Relaxed structures from a DFT study of these cases:
- a 2-atom Bi cluster on bare monoclinic HfO2(-111)
- a single Bi adatom on bare monoclinic HfO2(-111)
- a 3-atom Bi cluster on bare monoclinic HfO2(-111)
- a 4-atom Bi cluster on bare monoclinic HfO2(-111)
- a 5-atom Bi cluster on bare monoclinic HfO2(-111)
- a 6-atom Bi cluster on bare monoclinic HfO2(-111)

They can include metastable forms and reference structures, such as a clean host or a free molecule. Learned potentials proposed many of the starting structures, and made any amorphous part.

A slab (Bi5Hf36O72, net moment 1 μB), relaxed in r2SCAN+rVV10 with the first 36 atoms held:
113
Lattice="11.8704 0 0 -4.9449 11.0328 0 0 0 27.3" pbc="T T F"
O 7.924 3.174 2
O 2.319 6.852 2
O -3.286 10.529 2
O 10.59 0.416 2.448
O 4.985 4.093 2.448
O -0.62 7.771 2.448
O 4.385 0.5 2.553
O -1.22 4.177 2.553
O 5.045 7.855 2.553
O 8.164 0.628 2.949
Hf 9.442 2.306 2.904
O 2.559 4.306 2.949
Hf 3.837 5.984 2.904
O -3.046 7.983 2.949
Hf -1.768 9.662 2.904
O 1.771 1.988 3.136
O 8.036 5.665 3.136
O 2.431 9.343 3.136
Hf 3.79 2.556 3.16
Hf -1.815 6.234 3.16
Hf 4.451 9.911 3.16
Hf 6.25 0.095 3.445
Hf 0.579 0.316 3.425
Hf 0.645 3.772 3.445
Hf 6.844 3.994 3.425
Hf 6.91 7.45 3.445
Hf 1.239 7.671 3.425
O 5.826 2.098 3.943
O 0.221 5.776 3.943
O 6.486 9.454 3.943
O -0.571 2.208 4.154
O 5.695 5.886 4.154
O 0.09 9.564 4.154
O 8.513 3.06 4.492
O 2.908 6.738 4.492
O -2.697 10.416 4.492
O 3.734 2.913 5.137
O -1.866 6.575 5.123
O 4.402 10.256 5.128
O 6.637 0.184 5.497
O 1.042 3.852 5.504
O 7.295 7.535 5.494
O 0.234 0.27 5.734
O 6.494 3.95 5.735
O 0.882 7.616 5.739
Hf 5.467 2.041 6.047
Hf -0.099 5.695 6.041
Hf 6.144 9.379 6.03
O 4.209 0.43 6.168
O -1.385 4.102 6.18
O 4.868 7.789 6.196
Hf -0.28 2.247 6.273
Hf 5.969 5.932 6.282
Hf 0.38 9.603 6.27
Hf 8.546 3.527 6.476
Hf 2.917 7.202 6.504
Hf -2.667 10.899 6.493
O 9.645 1.674 6.574
O 4.047 5.36 6.591
O -1.559 9.029 6.594
Hf 8.37 0.083 6.732
Hf -2.831 7.445 6.718
Hf 2.781 3.768 6.79
O 8.024 5.511 7.041
O 2.426 9.195 7.029
O 1.761 1.843 7.067
O 7.229 1.931 7.269
O 1.627 5.598 7.293
O -3.991 9.278 7.269
O -1.142 6.514 7.617
O 5.187 10.248 7.64
O 4.5 2.862 7.667
O -0.264 2.717 8.291
O 6.06 6.479 8.292
O 0.434 10.159 8.258
O 8.854 3.597 8.601
O 3.241 7.283 8.634
O -2.383 10.917 8.599
O 8.041 0.021 8.816
O -3.172 7.363 8.819
O 2.418 3.691 8.89
Hf 7.73 5.424 9.219
Hf 1.441 1.774 9.313
Hf 7.61 2.012 9.318
Hf 2.073 9.147 9.308
Hf -3.6 9.361 9.32
Hf 2.038 5.711 9.442
O 0.81 7.511 9.359
O 6.512 3.812 9.535
O 0.234 0.129 9.639
Hf -1.145 6.916 9.575
Hf 5.142 10.614 9.601
Hf 4.476 3.241 9.706
O 0.064 5.178 9.825
Hf 5.008 7.199 9.845
O 5.738 1.467 9.889
Hf -1.181 3.494 9.864
O 6.378 8.831 9.876
Hf -0.521 10.829 9.861
O 4.074 5.28 9.989
O 9.485 1.628 10.215
O -1.736 8.963 10.212
O 3.256 1.613 10.306
O -2.372 5.364 10.328
O 3.957 9.099 10.276
O 0.362 2.64 10.797
O 6.628 6.262 10.81
O 0.976 9.896 10.766
Bi 2.065 7 12.386
Bi 1.987 4.011 12.558
Bi 6.807 5.467 12.813
Bi 5.004 3.114 12.933
Bi 4.128 5.86 14.2

A slab (Bi5Hf36O72, net moment 1 μB), relaxed in r2SCAN+rVV10 with the first 36 atoms held:
113
Lattice="11.8704 0 0 -4.9449 11.0328 0 0 0 27.3" pbc="T T F"
O 7.924 3.174 2
O 2.319 6.852 2
O -3.286 10.529 2
O 10.59 0.416 2.448
O 4.985 4.093 2.448
O -0.62 7.771 2.448
O 4.385 0.5 2.553
O -1.22 4.177 2.553
O 5.045 7.855 2.553
O 8.164 0.628 2.949
Hf 9.442 2.306 2.904
O 2.559 4.306 2.949
Hf 3.837 5.984 2.904
O -3.046 7.983 2.949
Hf -1.768 9.662 2.904
O 1.771 1.988 3.136
O 8.036 5.665 3.136
O 2.431 9.343 3.136
Hf 3.79 2.556 3.16
Hf -1.815 6.234 3.16
Hf 4.451 9.911 3.16
Hf 6.25 0.095 3.445
Hf 0.579 0.316 3.425
Hf 0.645 3.772 3.445
Hf 6.844 3.994 3.425
Hf 6.91 7.45 3.445
Hf 1.239 7.671 3.425
O 5.826 2.098 3.943
O 0.221 5.776 3.943
O 6.486 9.454 3.943
O -0.571 2.208 4.154
O 5.695 5.886 4.154
O 0.09 9.564 4.154
O 8.513 3.06 4.492
O 2.908 6.738 4.492
O -2.697 10.416 4.492
O 3.74 2.892 5.129
O -1.871 6.59 5.136
O 4.396 10.246 5.125
O 6.634 0.177 5.496
O 1.03 3.86 5.498
O 7.305 7.529 5.504
O 0.223 0.26 5.734
O 6.498 3.945 5.733
O 0.89 7.627 5.732
Hf 5.485 2.021 6.031
Hf -0.136 5.717 6.047
Hf 6.16 9.373 6.04
O 4.21 0.433 6.209
O -1.397 4.11 6.176
O 4.882 7.78 6.196
Hf -0.284 2.244 6.266
Hf 5.986 5.92 6.273
Hf 0.368 9.603 6.285
Hf 8.542 3.541 6.495
Hf 2.94 7.206 6.48
Hf -2.683 10.881 6.502
O 9.645 1.674 6.578
O 4.039 5.349 6.564
O -1.559 9.037 6.59
Hf 8.378 0.086 6.725
Hf 2.765 3.761 6.729
Hf -2.824 7.442 6.783
O 1.763 1.836 7.029
O 2.426 9.184 7.047
O 8.032 5.52 7.063
O 7.216 1.916 7.276
O 1.624 5.609 7.267
O -3.978 9.274 7.286
O 4.528 2.896 7.64
O 5.141 10.224 7.618
O -1.096 6.56 7.661
O -0.251 2.765 8.259
O 5.989 6.351 8.293
O 0.445 10.115 8.3
O 8.818 3.554 8.604
O 3.241 7.26 8.61
O -2.378 10.948 8.645
O 2.431 3.693 8.809
O 3.092 11.03 8.826
O -3.187 7.363 8.888
Hf 1.395 1.796 9.302
Hf 7.606 1.997 9.328
Hf 7.697 5.443 9.319
Hf 1.998 5.679 9.32
Hf 2.126 9.091 9.253
O 0.171 0.139 9.438
Hf -3.588 9.373 9.409
Hf 4.474 3.25 9.602
O 0.903 7.477 9.575
Hf 5.118 10.58 9.588
O 6.493 3.793 9.654
Hf -1.129 6.907 9.7
O 6.316 8.822 9.73
O 0.107 5.132 9.811
Hf -0.587 10.863 9.849
O 5.703 1.468 9.873
Hf -1.192 3.47 9.862
Hf 5.088 7.154 9.866
O -1.598 8.966 10.052
O 9.467 1.602 10.216
O 3.873 5.282 10.22
O 3.268 1.729 10.272
O -2.352 5.298 10.306
O 3.91 9.028 10.335
O 0.318 2.562 10.76
O 6.641 6.317 10.792
O 1.041 9.931 10.801
Bi -4.085 10.047 12.614
Bi -0.578 6.937 12.948
Bi 0.681 9.596 12.939
Bi 8.426 7.26 12.958
Bi 3.325 0.459 13.176

A slab (Bi5Hf36O72, net moment 1 μB), relaxed in r2SCAN+rVV10 with the first 36 atoms held:
113
Lattice="11.8704 0 0 -4.9449 11.0328 0 0 0 27.3" pbc="T T F"
O 7.924 3.174 2
O 2.319 6.852 2
O -3.286 10.529 2
O 10.59 0.416 2.448
O 4.985 4.093 2.448
O -0.62 7.771 2.448
O 4.385 0.5 2.553
O -1.22 4.177 2.553
O 5.045 7.855 2.553
O 8.164 0.628 2.949
Hf 9.442 2.306 2.904
O 2.559 4.306 2.949
Hf 3.837 5.984 2.904
O -3.046 7.983 2.949
Hf -1.768 9.662 2.904
O 1.771 1.988 3.136
O 8.036 5.665 3.136
O 2.431 9.343 3.136
Hf 3.79 2.556 3.16
Hf -1.815 6.234 3.16
Hf 4.451 9.911 3.16
Hf 6.25 0.095 3.445
Hf 0.579 0.316 3.425
Hf 0.645 3.772 3.445
Hf 6.844 3.994 3.425
Hf 6.91 7.45 3.445
Hf 1.239 7.671 3.425
O 5.826 2.098 3.943
O 0.221 5.776 3.943
O 6.486 9.454 3.943
O -0.571 2.208 4.154
O 5.695 5.886 4.154
O 0.09 9.564 4.154
O 8.513 3.06 4.492
O 2.908 6.738 4.492
O -2.697 10.416 4.492
O 3.736 2.9 5.129
O -1.872 6.579 5.127
O 4.395 10.242 5.132
O 6.642 0.171 5.496
O 1.029 3.851 5.502
O 7.299 7.541 5.501
O 0.229 0.269 5.729
O 6.492 3.943 5.742
O 0.889 7.628 5.73
Hf 5.49 2.026 6.023
Hf 6.145 9.377 6.032
Hf -0.12 5.711 6.05
O 4.216 0.428 6.178
O -1.385 4.1 6.212
O 4.87 7.788 6.196
Hf -0.294 2.249 6.286
Hf 5.983 5.934 6.288
Hf 0.372 9.599 6.276
O 9.636 1.665 6.55
Hf 8.537 3.533 6.501
Hf 2.929 7.193 6.496
Hf -2.671 10.895 6.473
O 4.047 5.351 6.575
O -1.563 9.043 6.595
Hf 8.378 0.083 6.736
Hf 2.762 3.781 6.745
Hf -2.825 7.43 6.756
O 1.758 1.844 7.043
O 8.025 5.517 7.054
O 2.424 9.182 7.062
O 7.217 1.908 7.279
O 1.628 5.607 7.263
O -3.987 9.294 7.281
O 4.503 2.855 7.628
O -1.125 6.553 7.623
O 5.19 10.255 7.643
O -0.283 2.649 8.331
O 6.012 6.449 8.286
O 0.444 10.141 8.291
O 8.863 3.512 8.595
O 3.231 7.265 8.647
O -2.378 10.972 8.595
O 2.398 3.676 8.829
O 3.097 11.028 8.829
O -3.165 7.39 8.859
Hf 1.461 1.769 9.257
Hf 7.634 1.982 9.338
Hf 7.641 5.468 9.316
Hf 2.121 9.079 9.265
Hf -3.618 9.384 9.327
Hf 2.024 5.696 9.408
O 0.823 7.498 9.4
Hf 4.507 3.199 9.58
O 6.519 3.76 9.585
Hf 5.138 10.598 9.615
O 0.241 0.15 9.679
Hf -1.153 6.904 9.651
O 0.064 5.151 9.755
Hf -0.564 10.842 9.833
O 5.747 1.425 9.913
Hf -1.236 3.513 9.893
Hf 5.064 7.151 9.932
O 6.357 8.85 9.856
O 4.057 5.162 9.98
O 9.502 1.595 10.245
O -2.37 5.309 10.197
O -1.736 9.075 10.182
O 3.278 1.664 10.313
O 3.927 9.092 10.317
O 0.48 2.702 10.815
O 6.615 6.28 10.781
O 0.939 9.811 10.837
Bi 2.725 6.449 12.41
Bi 1.312 3.773 12.636
Bi 0.88 8.715 12.828
Bi -1.758 7.368 12.897
Bi -1.437 4.511 13.312

A slab (Bi5Hf36O72, net moment 1 μB), relaxed in r2SCAN+rVV10 with the first 36 atoms held:
113
Lattice="11.8704 0 0 -4.9449 11.0328 0 0 0 27.3" pbc="T T F"
O 7.924 3.174 2
O 2.319 6.852 2
O -3.286 10.529 2
O 10.59 0.416 2.448
O 4.985 4.093 2.448
O -0.62 7.771 2.448
O 4.385 0.5 2.553
O -1.22 4.177 2.553
O 5.045 7.855 2.553
O 8.164 0.628 2.949
Hf 9.442 2.306 2.904
O 2.559 4.306 2.949
Hf 3.837 5.984 2.904
O -3.046 7.983 2.949
Hf -1.768 9.662 2.904
O 1.771 1.988 3.136
O 8.036 5.665 3.136
O 2.431 9.343 3.136
Hf 3.79 2.556 3.16
Hf -1.815 6.234 3.16
Hf 4.451 9.911 3.16
Hf 6.25 0.095 3.445
Hf 0.579 0.316 3.425
Hf 0.645 3.772 3.445
Hf 6.844 3.994 3.425
Hf 6.91 7.45 3.445
Hf 1.239 7.671 3.425
O 5.826 2.098 3.943
O 0.221 5.776 3.943
O 6.486 9.454 3.943
O -0.571 2.208 4.154
O 5.695 5.886 4.154
O 0.09 9.564 4.154
O 8.513 3.06 4.492
O 2.908 6.738 4.492
O -2.697 10.416 4.492
O 3.737 2.902 5.127
O -1.868 6.569 5.132
O 4.396 10.258 5.132
O 6.638 0.176 5.5
O 1.03 3.861 5.497
O 7.3 7.533 5.497
O 0.226 0.265 5.735
O 6.491 3.944 5.735
O 0.889 7.62 5.731
Hf 5.491 2.026 6.042
Hf -0.121 5.699 6.032
Hf 6.143 9.382 6.028
O 4.218 0.425 6.194
O -1.394 4.108 6.201
O 4.872 7.786 6.176
Hf -0.287 2.248 6.278
Hf 5.979 5.92 6.275
Hf 0.373 9.597 6.272
Hf 8.532 3.523 6.507
Hf 2.936 7.22 6.492
Hf -2.671 10.895 6.495
O 9.649 1.672 6.583
O 4.043 5.357 6.599
O -1.571 9.026 6.568
Hf 2.77 3.754 6.741
Hf -2.837 7.436 6.738
Hf 8.366 0.091 6.753
O 1.757 1.841 7.043
O 2.422 9.197 7.049
O 8.03 5.51 7.053
O 7.228 1.925 7.276
O 1.617 5.605 7.278
O -3.992 9.275 7.277
O 4.476 2.86 7.626
O -1.082 6.571 7.642
O 5.166 10.225 7.639
O -0.247 2.75 8.285
O 6.039 6.473 8.271
O 0.393 10.044 8.29
O 8.843 3.572 8.648
O 3.226 7.266 8.617
O -2.367 10.915 8.607
O 8.018 0.011 8.845
O 2.438 3.693 8.844
O -3.17 7.363 8.83
Hf 1.397 1.789 9.33
Hf 7.691 5.449 9.309
Hf 2.002 5.697 9.326
Hf 2.088 9.143 9.328
Hf -3.591 9.36 9.328
Hf 7.622 2.024 9.398
O 6.426 3.829 9.402
O 0.236 0.106 9.607
Hf 4.46 3.228 9.609
Hf -1.134 6.916 9.611
Hf 5.143 10.573 9.601
O 0.89 7.484 9.656
O 5.673 1.48 9.758
O 0.096 5.165 9.84
Hf -1.184 3.482 9.892
Hf 5.074 7.168 9.851
O 6.385 8.819 9.884
Hf -0.538 10.84 9.855
O 9.601 1.527 10.118
O 3.866 5.323 10.225
O -1.729 8.969 10.236
O 3.247 1.658 10.309
O -2.33 5.4 10.32
O 3.932 9.038 10.332
O 0.351 2.61 10.781
O 6.566 6.216 10.786
O 1.016 9.99 10.788
Bi 8.186 2.97 12.496
Bi 5.697 4.554 12.875
Bi 6.586 0.497 13.098
Bi 4.008 2.033 13.193
Bi 6.041 2.618 15.304

A slab (Bi5Hf36O72, net moment 1 μB), relaxed in r2SCAN+rVV10 with the first 36 atoms held:
113
Lattice="11.8704 0 0 -4.9449 11.0328 0 0 0 27.3" pbc="T T F"
O 7.924 3.174 2
O 2.319 6.852 2
O -3.286 10.529 2
O 10.59 0.416 2.448
O 4.985 4.093 2.448
O -0.62 7.771 2.448
O 4.385 0.5 2.553
O -1.22 4.177 2.553
O 5.045 7.855 2.553
O 8.164 0.628 2.949
Hf 9.442 2.306 2.904
O 2.559 4.306 2.949
Hf 3.837 5.984 2.904
O -3.046 7.983 2.949
Hf -1.768 9.662 2.904
O 1.771 1.988 3.136
O 8.036 5.665 3.136
O 2.431 9.343 3.136
Hf 3.79 2.556 3.16
Hf -1.815 6.234 3.16
Hf 4.451 9.911 3.16
Hf 6.25 0.095 3.445
Hf 0.579 0.316 3.425
Hf 0.645 3.772 3.445
Hf 6.844 3.994 3.425
Hf 6.91 7.45 3.445
Hf 1.239 7.671 3.425
O 5.826 2.098 3.943
O 0.221 5.776 3.943
O 6.486 9.454 3.943
O -0.571 2.208 4.154
O 5.695 5.886 4.154
O 0.09 9.564 4.154
O 8.513 3.06 4.492
O 2.908 6.738 4.492
O -2.697 10.416 4.492
O 3.734 2.915 5.137
O -1.865 6.578 5.122
O 4.403 10.258 5.128
O 6.638 0.185 5.498
O 1.042 3.851 5.504
O 7.295 7.535 5.494
O 0.234 0.272 5.733
O 6.494 3.951 5.734
O 0.882 7.618 5.738
Hf 5.467 2.041 6.048
Hf -0.098 5.694 6.041
Hf 6.144 9.378 6.03
O 4.207 0.431 6.163
O -1.386 4.103 6.177
O 4.867 7.79 6.192
Hf -0.281 2.247 6.272
Hf 5.97 5.932 6.28
Hf 0.381 9.603 6.27
Hf 8.546 3.529 6.476
Hf 2.916 7.205 6.504
Hf -2.667 10.901 6.492
O 9.647 1.674 6.577
O 4.051 5.36 6.596
O -1.557 9.029 6.596
Hf 8.369 0.084 6.732
Hf -2.83 7.446 6.716
Hf 2.782 3.772 6.788
O 8.025 5.512 7.041
O 2.428 9.195 7.03
O 1.763 1.844 7.07
O 7.229 1.931 7.271
O 1.628 5.599 7.289
O -3.991 9.279 7.269
O -1.143 6.512 7.615
O 5.188 10.245 7.641
O 4.502 2.861 7.667
O -0.26 2.724 8.289
O 6.062 6.488 8.29
O 0.438 10.168 8.257
O 8.858 3.597 8.602
O 3.242 7.282 8.633
O -2.381 10.919 8.599
O 8.043 0.022 8.818
O -3.169 7.365 8.818
O 2.423 3.695 8.889
Hf 7.734 5.427 9.221
Hf 1.448 1.772 9.304
Hf 7.61 2.012 9.319
O 0.811 7.514 9.35
Hf 2.078 9.148 9.309
Hf -3.599 9.362 9.319
Hf 2.041 5.712 9.444
O 6.512 3.816 9.525
O 0.235 0.136 9.632
Hf -1.142 6.919 9.572
Hf 5.145 10.616 9.601
Hf 4.479 3.247 9.706
O 0.066 5.181 9.822
Hf 5.013 7.2 9.84
O 5.741 1.472 9.899
Hf -1.18 3.498 9.86
O 6.384 8.837 9.888
Hf -0.517 10.831 9.859
O 4.079 5.286 9.993
O 9.489 1.629 10.215
O -1.733 8.966 10.209
O 3.257 1.615 10.303
O -2.369 5.364 10.327
O 3.959 9.096 10.275
O 0.372 2.647 10.796
O 6.63 6.259 10.806
O 0.981 9.899 10.763
Bi 2.03 6.966 12.381
Bi 1.962 3.971 12.524
Bi 6.795 5.463 12.81
Bi 4.992 3.113 12.931
Bi 4.113 5.85 14.18

A slab (Bi5Hf36O72, net moment 1 μB), relaxed in PBEsol with the first 36 atoms held:
113
Lattice="11.8704 0 0 -4.9449 11.0328 0 0 0 27.3" pbc="T T F"
O 7.924 3.174 2
O 2.319 6.852 2
O -3.286 10.529 2
O 10.59 0.416 2.448
O 4.985 4.093 2.448
O -0.62 7.771 2.448
O 4.385 0.5 2.553
O -1.22 4.177 2.553
O 5.045 7.855 2.553
O 8.164 0.628 2.949
Hf 9.442 2.306 2.904
O 2.559 4.306 2.949
Hf 3.837 5.984 2.904
O -3.046 7.983 2.949
Hf -1.768 9.662 2.904
O 1.771 1.988 3.136
O 8.036 5.665 3.136
O 2.431 9.343 3.136
Hf 3.79 2.556 3.16
Hf -1.815 6.234 3.16
Hf 4.451 9.911 3.16
Hf 6.25 0.095 3.445
Hf 0.579 0.316 3.425
Hf 0.645 3.772 3.445
Hf 6.844 3.994 3.425
Hf 6.91 7.45 3.445
Hf 1.239 7.671 3.425
O 5.826 2.098 3.943
O 0.221 5.776 3.943
O 6.486 9.454 3.943
O -0.571 2.208 4.154
O 5.695 5.886 4.154
O 0.09 9.564 4.154
O 8.513 3.06 4.492
O 2.908 6.738 4.492
O -2.697 10.416 4.492
O 3.738 2.887 5.128
O -1.876 6.581 5.135
O 4.393 10.24 5.125
O 6.631 0.176 5.494
O 1.027 3.862 5.496
O 7.301 7.527 5.504
O 0.224 0.258 5.731
O 6.501 3.943 5.728
O 0.89 7.626 5.729
Hf 5.482 2.015 6.024
Hf -0.141 5.712 6.042
Hf 6.156 9.37 6.035
O 4.21 0.43 6.213
O -1.401 4.105 6.177
O 4.881 7.776 6.21
Hf -0.282 2.243 6.26
Hf 5.984 5.921 6.27
Hf 0.373 9.606 6.291
Hf 8.537 3.529 6.487
Hf 2.93 7.207 6.482
Hf -2.687 10.878 6.503
O 9.643 1.672 6.573
O 4.036 5.352 6.554
O -1.558 9.037 6.583
Hf 8.376 0.08 6.732
Hf 2.766 3.766 6.73
Hf -2.816 7.445 6.785
O 1.762 1.837 7.026
O 8.021 5.513 7.068
O 2.416 9.185 7.054
O 7.215 1.907 7.274
O 1.624 5.61 7.267
O -3.975 9.271 7.279
O 4.534 2.907 7.63
O 5.134 10.225 7.61
O -1.1 6.554 7.653
O -0.247 2.769 8.25
O 5.976 6.322 8.306
O 0.436 10.104 8.312
O 8.804 3.55 8.594
O 3.236 7.259 8.615
O -2.384 10.952 8.646
O 2.432 3.693 8.803
O 3.087 11.022 8.835
O -3.196 7.35 8.878
Hf 1.397 1.784 9.287
Hf 7.605 1.993 9.325
Hf 7.717 5.417 9.279
Hf 1.998 5.676 9.317
Hf 2.097 9.093 9.278
O 0.164 0.131 9.409
Hf -3.59 9.371 9.399
Hf 4.475 3.25 9.592
O 0.898 7.463 9.594
Hf 5.112 10.573 9.585
O 6.498 3.798 9.684
Hf -1.138 6.9 9.708
O 6.302 8.804 9.685
O 0.11 5.124 9.823
Hf 5.072 7.159 9.85
O 5.701 1.466 9.864
Hf -1.184 3.458 9.853
Hf -0.596 10.865 9.874
O -1.615 8.958 10.035
O 9.466 1.6 10.2
O 3.879 5.282 10.218
O 3.27 1.739 10.259
O -2.357 5.274 10.275
O 3.912 9.014 10.329
O 0.318 2.549 10.749
O 6.685 6.354 10.816
O 1.01 9.909 10.823
Bi -4.331 10.066 12.531
Bi 7.994 7.208 12.771
Bi -0.952 6.85 12.884
Bi 0.407 9.433 12.948
Bi 3.139 0.353 13.113

A slab (Bi5Hf36O72, net moment 1 μB), relaxed in rev-vdW-DF2 with the first 36 atoms held:
113
Lattice="11.8704 0 0 -4.9449 11.0328 0 0 0 27.3" pbc="T T F"
O 7.924 3.174 2
O 2.319 6.852 2
O -3.286 10.529 2
O 10.59 0.416 2.448
O 4.985 4.093 2.448
O -0.62 7.771 2.448
O 4.385 0.5 2.553
O -1.22 4.177 2.553
O 5.045 7.855 2.553
O 8.164 0.628 2.949
Hf 9.442 2.306 2.904
O 2.559 4.306 2.949
Hf 3.837 5.984 2.904
O -3.046 7.983 2.949
Hf -1.768 9.662 2.904
O 1.771 1.988 3.136
O 8.036 5.665 3.136
O 2.431 9.343 3.136
Hf 3.79 2.556 3.16
Hf -1.815 6.234 3.16
Hf 4.451 9.911 3.16
Hf 6.25 0.095 3.445
Hf 0.579 0.316 3.425
Hf 0.645 3.772 3.445
Hf 6.844 3.994 3.425
Hf 6.91 7.45 3.445
Hf 1.239 7.671 3.425
O 5.826 2.098 3.943
O 0.221 5.776 3.943
O 6.486 9.454 3.943
O -0.571 2.208 4.154
O 5.695 5.886 4.154
O 0.09 9.564 4.154
O 8.513 3.06 4.492
O 2.908 6.738 4.492
O -2.697 10.416 4.492
O 3.735 2.89 5.143
O 4.392 10.243 5.14
O -1.878 6.588 5.151
O 6.637 0.179 5.508
O 1.032 3.863 5.51
O 7.308 7.531 5.516
O 0.887 7.623 5.749
O 0.221 0.256 5.753
O 6.495 3.94 5.751
Hf 5.482 2.019 6.046
Hf -0.14 5.715 6.062
Hf 6.158 9.371 6.056
O 4.205 0.429 6.229
O -1.402 4.106 6.196
O 4.877 7.777 6.216
Hf -0.282 2.246 6.287
Hf 5.988 5.922 6.294
Hf 0.37 9.605 6.309
Hf 8.533 3.531 6.515
Hf 2.931 7.198 6.5
Hf -2.691 10.871 6.525
O 9.643 1.668 6.596
O 4.037 5.344 6.581
O -1.561 9.031 6.609
Hf 8.377 0.077 6.757
Hf 2.764 3.754 6.759
Hf -2.825 7.433 6.816
O 1.759 1.832 7.058
O 8.025 5.515 7.092
O 2.42 9.181 7.077
O 7.208 1.905 7.312
O 1.616 5.6 7.304
O -3.987 9.265 7.327
O 4.53 2.887 7.677
O -1.095 6.548 7.7
O 5.145 10.213 7.658
O -0.261 2.755 8.3
O 5.98 6.346 8.333
O 0.429 10.102 8.343
O 8.816 3.548 8.638
O 3.238 7.255 8.645
O -2.378 10.942 8.684
O 2.427 3.683 8.85
O -3.189 7.352 8.934
O 3.089 11.019 8.87
Hf 1.39 1.787 9.35
Hf 2.117 9.083 9.304
Hf 7.601 1.989 9.377
Hf 7.692 5.434 9.367
Hf 1.994 5.673 9.368
O 0.167 0.13 9.506
Hf -3.589 9.365 9.464
O 0.894 7.468 9.639
Hf 5.11 10.567 9.642
Hf 4.467 3.24 9.652
O 6.487 3.786 9.712
Hf -1.138 6.894 9.758
O 6.313 8.81 9.798
O 5.698 1.461 9.933
Hf -1.2 3.455 9.919
O 0.104 5.12 9.88
Hf 5.078 7.14 9.924
Hf -0.593 10.852 9.92
O -1.609 8.955 10.133
O 9.456 1.593 10.285
O 3.258 1.721 10.342
O 3.86 5.275 10.289
O -2.362 5.281 10.375
O 3.901 9.013 10.402
O 0.319 2.552 10.823
O 6.638 6.302 10.855
O 1.049 9.923 10.864
Bi -4.117 10.063 12.7
Bi -0.59 6.901 13.026
Bi 8.39 7.244 13.044
Bi 0.672 9.585 13.041
Bi 3.317 0.48 13.243

A slab (Bi5Hf36O72, net moment 1 μB), relaxed in PBEsol with the first 36 atoms held:
113
Lattice="11.8704 0 0 -4.9449 11.0328 0 0 0 27.3" pbc="T T F"
O 7.924 3.174 2
O 2.319 6.852 2
O -3.286 10.529 2
O 10.59 0.416 2.448
O 4.985 4.093 2.448
O -0.62 7.771 2.448
O 4.385 0.5 2.553
O -1.22 4.177 2.553
O 5.045 7.855 2.553
O 8.164 0.628 2.949
Hf 9.442 2.306 2.904
O 2.559 4.306 2.949
Hf 3.837 5.984 2.904
O -3.046 7.983 2.949
Hf -1.768 9.662 2.904
O 1.771 1.988 3.136
O 8.036 5.665 3.136
O 2.431 9.343 3.136
Hf 3.79 2.556 3.16
Hf -1.815 6.234 3.16
Hf 4.451 9.911 3.16
Hf 6.25 0.095 3.445
Hf 0.579 0.316 3.425
Hf 0.645 3.772 3.445
Hf 6.844 3.994 3.425
Hf 6.91 7.45 3.445
Hf 1.239 7.671 3.425
O 5.826 2.098 3.943
O 0.221 5.776 3.943
O 6.486 9.454 3.943
O -0.571 2.208 4.154
O 5.695 5.886 4.154
O 0.09 9.564 4.154
O 8.513 3.06 4.492
O 2.908 6.738 4.492
O -2.697 10.416 4.492
O 3.736 2.899 5.126
O -1.869 6.567 5.13
O 4.394 10.255 5.13
O 6.635 0.176 5.498
O 1.029 3.862 5.496
O 7.297 7.534 5.495
O 0.227 0.264 5.731
O 6.492 3.943 5.729
O 0.89 7.618 5.728
Hf 5.488 2.021 6.037
Hf -0.124 5.692 6.025
Hf 6.141 9.377 6.021
O 4.214 0.423 6.191
O -1.398 4.106 6.195
O 4.869 7.783 6.172
Hf -0.285 2.248 6.275
Hf 5.981 5.919 6.271
Hf 0.375 9.597 6.268
Hf 8.526 3.519 6.506
Hf 2.931 7.218 6.49
Hf -2.675 10.894 6.495
O 9.651 1.671 6.58
O 4.045 5.357 6.598
O -1.568 9.025 6.571
Hf 2.773 3.755 6.745
Hf -2.836 7.438 6.739
Hf 8.365 0.096 6.755
O 1.752 1.841 7.044
O 2.418 9.196 7.049
O 8.026 5.508 7.052
O 7.228 1.922 7.271
O 1.618 5.601 7.276
O -3.989 9.272 7.272
O 4.477 2.86 7.622
O -1.084 6.568 7.635
O 5.166 10.223 7.631
O -0.247 2.762 8.28
O 6.041 6.479 8.267
O 0.397 10.055 8.286
O 8.841 3.571 8.643
O 3.224 7.267 8.614
O -2.369 10.917 8.607
O 8.018 0.011 8.841
O 2.44 3.691 8.845
O -3.172 7.359 8.826
Hf 1.393 1.785 9.323
Hf 7.694 5.438 9.302
Hf 2.003 5.697 9.321
Hf 2.091 9.138 9.317
Hf -3.587 9.357 9.321
Hf 7.627 2.023 9.401
O 6.425 3.825 9.391
O 0.234 0.101 9.598
Hf 4.46 3.226 9.61
Hf -1.134 6.915 9.6
O 0.888 7.484 9.642
Hf 5.143 10.567 9.59
O 5.672 1.479 9.756
Hf 5.074 7.168 9.84
Hf -0.534 10.84 9.85
Hf -1.184 3.483 9.889
O 0.099 5.169 9.856
O 6.389 8.816 9.894
O 9.606 1.52 10.108
O 3.865 5.327 10.219
O -1.726 8.963 10.221
O 3.244 1.654 10.304
O -2.328 5.399 10.305
O 3.935 9.034 10.316
O 0.346 2.602 10.773
O 6.559 6.202 10.783
O 1.016 9.98 10.785
Bi 8.225 2.951 12.469
Bi 5.74 4.566 12.765
Bi 6.568 0.495 13.017
Bi 4.022 2.067 13.122
Bi 6.091 2.637 15.201
